Relaxed structures from a DFT study of H2S adsorbed on AlN(0001), with three F for every four top Al atoms

They can include metastable forms and reference structures, such as a clean host or a free molecule. Learned potentials proposed many of the starting structures, and made any amorphous part.

A slab (Al48F9H9N48), relaxed in r2SCAN+rVV10 with the first 57 atoms held:
114
Lattice="10.7517 0 0 -5.3759 9.3113 0 0 0 28" pbc="T T F"
H 1.787 0.009 5
H -0.885 1.552 5
H 1.787 3.095 5
H 7.163 3.113 5
H 4.49 4.655 5
H 1.787 6.216 5
H 7.163 6.198 5
H -0.885 7.759 5
H 1.787 9.302 5
N 7.169 0.002 6.022
N 4.48 1.552 6.022
N 9.854 1.552 6.023
N 1.793 3.105 6.023
N 7.169 3.102 6.022
N -0.896 4.656 6.022
N 4.478 4.656 6.023
N -3.583 6.209 6.022
N 1.793 6.206 6.023
N -0.898 7.759 6.023
N 4.48 7.759 6.022
N -3.583 9.309 6.023
Al 3.621 0.064 6.586
Al 0.896 1.552 6.617
Al 6.199 1.552 6.586
Al 3.621 3.04 6.586
Al -1.755 3.167 6.586
Al 0.823 4.655 6.586
Al 6.272 4.656 6.617
Al -1.755 6.144 6.586
Al 3.621 6.271 6.586
Al 0.896 7.759 6.617
Al 6.199 7.759 6.586
Al 3.621 9.248 6.586
N 3.584 0 8.481
N 8.96 0 8.481
N 0.896 1.552 8.481
N 6.272 1.552 8.481
N -1.792 3.104 8.481
N 3.584 3.104 8.481
N 0.896 4.656 8.481
N 6.272 4.656 8.481
N -1.792 6.207 8.481
N 3.584 6.207 8.481
N -4.48 7.759 8.481
N 0.896 7.759 8.481
Al 1.792 0 9.069
Al 7.168 0 9.069
Al -0.896 1.552 9.069
Al 4.48 1.552 9.069
Al 1.792 3.104 9.069
Al 7.168 3.104 9.069
Al -0.896 4.656 9.069
Al 4.48 4.656 9.069
Al -3.584 6.207 9.069
Al 1.792 6.207 9.069
Al -0.896 7.759 9.069
Al 4.48 7.759 9.069
N 4.484 1.542 10.919
N 1.779 3.099 10.915
N 4.493 4.672 10.909
N -3.578 6.226 10.949
N 1.796 0.015 10.976
N 9.845 1.564 10.968
N 7.151 3.098 10.963
N -0.917 4.644 10.961
N 1.798 6.194 10.964
N -0.87 7.752 10.965
N 4.49 7.77 10.958
N 1.788 9.289 10.969
Al 3.586 3.112 11.464
Al 6.267 4.677 11.537
Al 3.616 0.001 11.554
Al 8.958 0.003 11.596
Al 6.252 1.528 11.57
Al 0.884 1.584 11.571
Al 8.93 3.104 11.614
Al 0.881 4.63 11.554
Al -1.787 6.209 11.589
Al 3.607 6.205 11.553
Al 0.915 7.73 11.628
Al -4.477 7.767 11.582
N 3.597 3.137 13.265
N 3.629 0.015 13.441
N 0.867 4.576 13.419
N 6.256 4.714 13.392
N 3.65 6.19 13.429
N 8.96 0.006 13.473
N 6.204 1.505 13.456
N 0.895 1.607 13.464
N 8.851 3.102 13.547
N -1.787 6.215 13.464
N -4.452 7.812 13.504
N 0.956 7.659 13.56
Al 1.837 0.075 13.859
Al 6.992 3.112 13.969
Al 4.474 4.575 14.037
Al 1.88 6.03 13.99
Al 9.837 1.56 14.119
Al 4.386 1.66 14.081
Al 1.929 3.115 14.099
Al -0.91 4.652 14.095
Al -3.572 6.215 14.081
Al -0.879 7.745 14.114
Al 4.478 7.765 14.092
Al 1.794 9.296 14.116
F 5.311 3.232 15.219
F 2.66 4.617 15.225
F 2.889 1.834 15.27
F -0.648 4.724 15.733
F 7.061 5.978 15.719
F 4.347 7.575 15.734
F -1.039 7.964 15.749
F 7.098 0.232 15.755
F -0.677 1.552 15.759
